Relaxed surfaces of Fe4Si (I4/m)

Miller indices refer to the conventional cell with roughly a = 5.5 Å, c = 3.8 Å. A slab's termination, or an adsorbate's site, needn't be the most stable one. Unless it was free, the lattice is the bulk crystal's, which may come from another functional.

A (100) slab (16 Fe and 4 Si atoms, net moment 42.4 μB), relaxed in r2SCAN:
20
Lattice="3.8624 0 0 0 5.4824 0 0 0 24.5981" pbc="T T F"
Fe 0 3.16 7.302
Fe 1.931 1.485 7.634
Si 0 0.044 8.127
Fe 1.931 3.948 8.615
Fe 0 2.138 9.389
Fe 1.931 0.585 9.851
Fe 0 4.395 10.283
Si 1.931 2.793 10.867
Fe 0 1.067 11.549
Fe 1.931 4.884 12.118
Fe 0 3.339 12.48
Fe 1.931 1.674 13.049
Si 0 5.43 13.731
Fe 1.931 3.828 14.315
Fe 0 2.156 14.748
Fe 1.931 0.603 15.209
Fe 0 4.275 15.983
Si 1.931 2.697 16.471
Fe 0 1.256 16.964
Fe 1.931 5.064 17.296

A (001) slab (24 Fe and 6 Si atoms, net moment 62.5 μB), relaxed in r2SCAN:
30
Lattice="5.4824 0 0 0 5.4824 0 0 0 23.7961" pbc="T T F"
Si 0 0 7.141
Fe 2.116 1.128 7.063
Fe 4.354 2.116 7.063
Fe 1.128 3.366 7.063
Fe 3.366 4.354 7.063
Fe 3.848 0.564 9.006
Fe 0.564 1.634 9.006
Si 2.741 2.741 8.978
Fe 4.918 3.848 9.006
Fe 1.634 4.918 9.006
Si 0 0 10.925
Fe 2.163 1.122 10.933
Fe 4.361 2.163 10.933
Fe 1.122 3.319 10.933
Fe 3.319 4.361 10.933
Fe 3.863 0.578 12.863
Fe 0.578 1.619 12.863
Si 2.741 2.741 12.871
Fe 4.905 3.863 12.863
Fe 1.619 4.905 12.863
Si 0 0 14.818
Fe 2.177 1.107 14.79
Fe 4.375 2.177 14.79
Fe 1.107 3.306 14.79
Fe 3.306 4.375 14.79
Fe 3.869 0.625 16.733
Fe 0.625 1.613 16.733
Si 2.741 2.741 16.655
Fe 4.858 3.869 16.733
Fe 1.613 4.858 16.733

A (312) slab (32 Fe and 8 Si atoms, net moment 83.4 μB), relaxed in r2SCAN:
40
Lattice="4.331 0 0 0.8865 10.3885 0 0 0 23.2171" pbc="T T F"
Fe 2.677 1.801 6.975
Fe 1.041 10.17 6.97
Si 2.616 8.042 7.25
Fe 1.375 3.858 7.322
Fe 4.366 6.11 7.381
Fe 0.44 1.838 8.229
Fe 3.022 10.195 8.247
Fe 4.786 8.246 8.349
Si 3.506 4.002 8.399
Fe 2.189 6.086 8.548
Fe 2.567 2.023 9.517
Si 5.06 10.318 9.606
Fe 1.235 4.12 9.698
Fe 2.522 8.284 9.745
Fe 4.258 6.234 9.871
Fe 0.279 2.143 10.824
Fe 1.917 0.116 10.852
Fe 3.28 4.255 10.957
Si 1.993 6.352 11.135
Fe 4.688 8.442 11.059
Si 2.364 2.294 12.082
Fe 3.999 0.204 12.158
Fe 1.076 4.391 12.26
Fe 4.078 6.502 12.393
Fe 2.439 8.529 12.365
Fe 4.429 2.412 13.346
Fe 1.834 0.362 13.472
Fe 3.121 4.526 13.519
Si 4.514 8.717 13.611
Fe 1.789 6.623 13.7
Fe 2.167 2.56 14.669
Si 0.85 4.644 14.818
Fe 3.901 0.399 14.868
Fe 3.916 6.808 14.988
Fe 2.221 8.839 14.97
Fe 4.322 2.536 15.836
Fe 2.981 4.788 15.895
Si 1.74 0.604 15.967
Fe 1.68 6.844 16.243
Fe 4.202 8.864 16.247

A (211) slab (20 Fe and 5 Si atoms, net moment 52.8 μB), relaxed in r2SCAN:
25
Lattice="4.331 0 0 1.7476 6.4746 0 0 0 24.1308" pbc="T T F"
Fe 2.548 1.697 7.204
Fe 1.782 6.038 7.5
Si 3.374 3.93 7.907
Fe 4.734 1.865 8.324
Fe 3.867 6.248 8.667
Fe 1.182 4.201 9.02
Fe 2.664 2.127 9.622
Si 4.227 0.042 9.991
Fe 3.288 4.479 10.37
Fe 4.821 2.436 10.839
Fe 2.002 0.382 11.214
Fe 5.463 4.83 11.669
Si 2.609 2.769 12.065
Fe 4.086 0.708 12.461
Fe 3.215 5.156 12.916
Fe 4.727 3.102 13.292
Fe 1.929 1.059 13.761
Si 5.321 5.496 14.14
Fe 2.553 3.411 14.509
Fe 4.036 1.337 15.11
Fe 3.099 5.764 15.464
Fe 4.815 3.673 15.807
Si 1.844 1.608 16.224
Fe 5.183 5.975 16.631
Fe 2.669 3.841 16.927

A (132) slab (32 Fe and 8 Si atoms, net moment 83.8 μB), relaxed in r2SCAN with the first 16 atoms held:
40
Lattice="4.331 0 0 -0.8865 10.3885 0 0 0 24.237" pbc="T T F"
Fe 1.192 9.145 10.159
Si 0 0 10.438
Fe 2.252 1.243 10.717
Fe 0.197 2.531 10.94
Fe 2.387 3.814 11.225
Fe 0.331 5.102 11.449
Si 2.583 6.345 11.728
Fe 0.505 7.588 12.007
Fe 2.78 8.876 12.23
Fe 0.639 10.159 12.515
Fe 3.801 1.058 12.739
Si 1.722 2.301 13.018
Fe 3.975 3.544 13.297
Fe 1.919 4.832 13.52
Fe -0.222 6.115 13.805
Fe 2.053 7.403 14.029
Fe 3.902 4.315 7.133
Fe 1.753 5.521 7.461
Fe -0.434 6.8 7.618
Si 1.789 8.131 7.803
Fe -0.335 9.3 8.206
Fe 2.75 0.268 8.316
Fe 0.609 1.586 8.618
Fe 2.858 2.84 8.815
Si 0.838 4.063 9.212
Fe 3.107 5.294 9.459
Fe 1.049 6.612 9.663
Fe 3.246 7.861 9.959
Si -0.011 8.66 14.289
Fe 2.233 9.865 14.591
Fe 1.059 0.812 14.793
Fe 3.227 2.109 15.171
Fe 1.206 3.426 15.309
Si 3.448 4.57 15.683
Fe 1.388 5.863 15.88
Fe 3.604 7.126 16.022
Fe 1.512 8.383 16.422
Fe -0.584 9.706 16.569
Si 2.523 0.45 16.858
Fe 0.473 1.762 16.963

A (231) slab (32 Fe and 8 Si atoms, net moment 82.7 μB), relaxed in r2SCAN with the first 16 atoms held:
40
Lattice="4.331 0 0 -0.0253 9.4726 0 0 0 25.2053" pbc="T T F"
Fe 3.248 3.794 10.475
Fe 1.058 2.506 10.739
Fe 3.114 1.239 11.061
Si 0.836 9.463 11.315
Fe 2.914 8.215 11.568
Fe 0.639 6.948 11.89
Fe 2.78 5.66 12.154
Fe 0.505 4.394 12.476
Si 2.583 3.145 12.729
Fe 0.331 1.897 12.983
Fe 2.387 0.63 13.305
Fe 0.171 8.815 13.569
Fe 2.227 7.548 13.891
Si 4.306 6.3 14.144
Fe 2.053 5.051 14.398
Fe 4.109 3.784 14.72
Si 0.463 8.937 7.375
Fe 2.59 7.83 7.514
Fe 0.284 6.524 7.717
Fe 2.328 5.255 7.983
Fe 0.022 4.035 8.338
Si 2.085 2.846 8.486
Fe 4.144 1.57 8.713
Fe 1.88 0.445 9.048
Fe 3.846 8.649 9.464
Fe 1.524 7.422 9.646
Si 3.558 6.233 9.909
Fe 1.263 5.016 10.155
Fe 1.978 2.474 14.963
Fe 4.078 1.19 15.298
Si 1.817 9.364 15.541
Fe 3.928 8.101 15.825
Fe 1.659 6.799 16.286
Fe 3.822 5.436 16.417
Fe 1.615 4.222 16.766
Fe 1.541 1.688 17.139
Si 3.718 2.955 17.056
Fe 3.68 0.416 17.556
Fe 1.451 8.646 17.88
Fe 3.606 7.277 17.991

A (431) slab (40 Fe and 10 Si atoms, net moment 105.1 μB), relaxed in r2SCAN:
50
Lattice="4.331 0 0 -1.6969 12.706 0 0 0 23.6971" pbc="T T F"
Fe 0.714 10.535 7.119
Fe 2.826 0.381 7.226
Si 3.459 2.814 7.21
Fe -0.523 5.234 7.292
Fe 0.231 8.017 7.314
Fe 1.278 3.633 7.989
Si 1.647 6.152 8.012
Fe 0.683 1.163 8.149
Fe 2.343 8.806 8.136
Fe -1.461 11.364 8.053
Fe -0.658 6.83 9.172
Fe 2.808 1.783 9.328
Fe 3.227 4.244 9.291
Si 0.033 9.489 9.261
Fe 0.531 11.979 9.294
Fe 1.46 7.621 10.122
Fe 1.045 5.132 10.185
Fe 2.147 10.248 10.158
Si 0.024 0.052 10.283
Fe 0.604 2.582 10.279
Fe -0.716 8.351 11.283
Fe 2.084 0.742 11.42
Si 2.652 3.252 11.43
Fe 3.051 5.776 11.392
Fe -0.176 10.89 11.354
Fe 0.445 4.101 12.305
Si 0.843 6.625 12.267
Fe 1.411 9.135 12.277
Fe 1.975 11.693 12.343
Fe -0.119 1.526 12.415
Fe 2.891 7.295 13.418
Si -0.86 9.825 13.414
Fe 2.45 4.745 13.512
Fe -0.349 12.335 13.539
Fe 2.035 2.256 13.575
Si 3.462 0.388 14.436
Fe 0.268 5.633 14.406
Fe 0.687 8.094 14.37
Fe 1.268 10.604 14.404
Fe -0.178 3.047 14.525
Fe 2.812 8.714 15.549
Fe 1.152 1.072 15.561
Fe -1.072 11.219 15.644
Si 1.848 3.725 15.685
Fe 2.217 6.244 15.708
Fe 3.264 1.86 16.383
Fe -0.313 4.643 16.405
Si 0.036 7.064 16.487
Fe 0.669 9.496 16.471
Fe 1.085 12.049 16.578

A (123) slab (40 Fe and 10 Si atoms, net moment 104.1 μB), relaxed in r2SCAN with the first 20 atoms held:
50
Lattice="4.331 0 0 -0.8611 11.7576 0 0 0 24.427" pbc="T T F"
Fe 0.53 1.09 10.51
Fe 1.218 3.507 10.497
Fe 1.944 5.832 10.518
Si 2.609 8.177 10.504
Fe 3.273 10.523 10.49
Si 2.609 0.508 11.644
Fe 3.273 2.854 11.63
Fe 0.356 7.595 11.637
Fe -0.331 5.179 11.65
Fe 1.083 9.92 11.658
Fe 1.083 2.251 12.797
Si 1.748 4.597 12.783
Fe 2.412 6.943 12.769
Fe 3.139 9.267 12.79
Fe -0.505 11.684 12.777
Fe 3.139 1.598 13.93
Fe 3.826 4.015 13.917
Fe 0.222 6.34 13.937
Si 0.886 8.686 13.923
Fe 1.551 11.031 13.909
Fe 2.79 3.084 6.984
Si -0.224 7.723 7.143
Fe 3.798 5.383 7.212
Fe 0.625 9.907 7.225
Fe 2.2 0.689 7.351
Fe 1.938 7.063 8.039
Fe 0.533 2.377 8.098
Si 3.463 11.738 8.221
Fe 1.459 4.65 8.273
Fe 2.771 9.389 8.26
Fe -0.27 6.453 9.331
Fe 2.8 1.803 9.366
Si 3.515 4.102 9.373
Fe 0.544 8.746 9.384
Fe 1.234 11.179 9.374
Fe 2.951 8.117 15.043
Si 0.841 1.003 15.054
Fe 1.557 3.302 15.061
Fe 2.261 5.683 15.052
Fe -0.566 10.41 15.096
Fe 2.897 0.456 16.154
Si 0.032 5.125 16.206
Fe 0.724 7.474 16.167
Fe 3.823 2.728 16.329
Fe 1.557 9.8 16.388
Fe 2.157 4.416 17.076
Fe 2.871 6.956 17.202
Fe -0.303 11.48 17.215
Si -0.611 9.14 17.284
Fe 1.566 2.021 17.443

A (120) slab (36 Fe and 9 Si atoms, net moment 93.2 μB), relaxed in r2SCAN with the first 15 atoms held:
45
Lattice="3.8624 0 0 0 12.2589 0 0 0 24.0076" pbc="T T F"
Fe 1.931 1.24 10.748
Si 1.931 3.678 10.778
Fe 1.931 6.116 10.808
Fe 1.931 8.551 10.764
Fe 1.931 11.063 10.792
Fe 0 2.482 12.018
Fe 0 4.918 11.974
Si 0 7.355 12.004
Fe 0 9.793 12.034
Fe 0 12.229 11.99
Fe 1.931 3.647 13.216
Fe 1.931 6.16 13.244
Fe 1.931 8.595 13.199
Si 1.931 11.033 13.23
Fe 1.931 1.212 13.26
Fe 0 0.826 7.114
Fe 0 3.245 7.232
Si 0 5.678 7.301
Fe 0 8.094 7.328
Fe 0 10.634 7.268
Fe 1.931 1.808 8.325
Fe 1.931 4.33 8.288
Fe 1.931 6.781 8.288
Si 1.931 9.216 8.316
Fe 1.931 11.658 8.33
Si 0 0.256 9.571
Fe 0 2.721 9.608
Fe 0 5.131 9.602
Fe 0 7.656 9.605
Fe 0 10.09 9.565
Si 0 2.196 14.436
Fe 0 4.621 14.443
Fe 0 7.055 14.403
Fe 0 9.579 14.405
Fe 0 11.99 14.4
Fe 1.931 0.644 15.682
Fe 1.931 3.053 15.677
Si 1.931 5.495 15.691
Fe 1.931 7.929 15.72
Fe 1.931 10.381 15.72
Fe 0 4.076 16.739
Fe 0 6.617 16.68
Si 0 9.032 16.707
Fe 0 11.466 16.776
Fe 0 1.626 16.894

A (321) slab (32 Fe and 8 Si atoms, net moment 83.6 μB), relaxed in r2SCAN:
40
Lattice="4.331 0 0 0.0253 9.4726 0 0 0 25.1812" pbc="T T F"
Fe 0.801 1.435 7.269
Fe 1.125 3.923 7.457
Si 1.752 6.31 7.672
Fe 2.079 8.736 8.002
Fe 2.894 2.012 8.267
Fe 3.272 4.528 8.483
Fe 3.881 6.99 8.563
Si 4.216 9.443 8.959
Fe 0.588 2.603 9.424
Fe 1.099 5.084 9.69
Fe 1.5 7.502 9.909
Fe 1.957 0.594 10.084
Si 2.668 3.217 10.537
Fe 3.212 5.713 10.784
Fe 3.64 8.215 10.975
Fe 4.029 1.226 11.214
Fe 0.424 3.813 11.649
Si 0.945 6.299 11.95
Fe 1.343 8.788 12.175
Fe 1.858 1.856 12.39
Fe 2.498 4.443 12.792
Fe 3.039 6.985 13.006
Si 3.412 0.001 13.231
Fe 3.933 2.486 13.532
Fe 0.327 5.073 13.967
Fe 0.742 7.557 14.206
Fe 1.144 0.587 14.397
Si 1.688 3.082 14.644
Fe 2.399 5.706 15.097
Fe 2.882 8.27 15.272
Fe 3.257 1.216 15.491
Fe 3.769 3.696 15.757
Si 0.166 6.329 16.223
Fe 0.501 8.783 16.618
Fe 1.084 1.771 16.698
Fe 1.463 4.287 16.914
Fe 2.302 7.036 17.179
Si 2.63 9.462 17.509
Fe 3.232 2.376 17.724
Fe 3.556 4.864 17.912
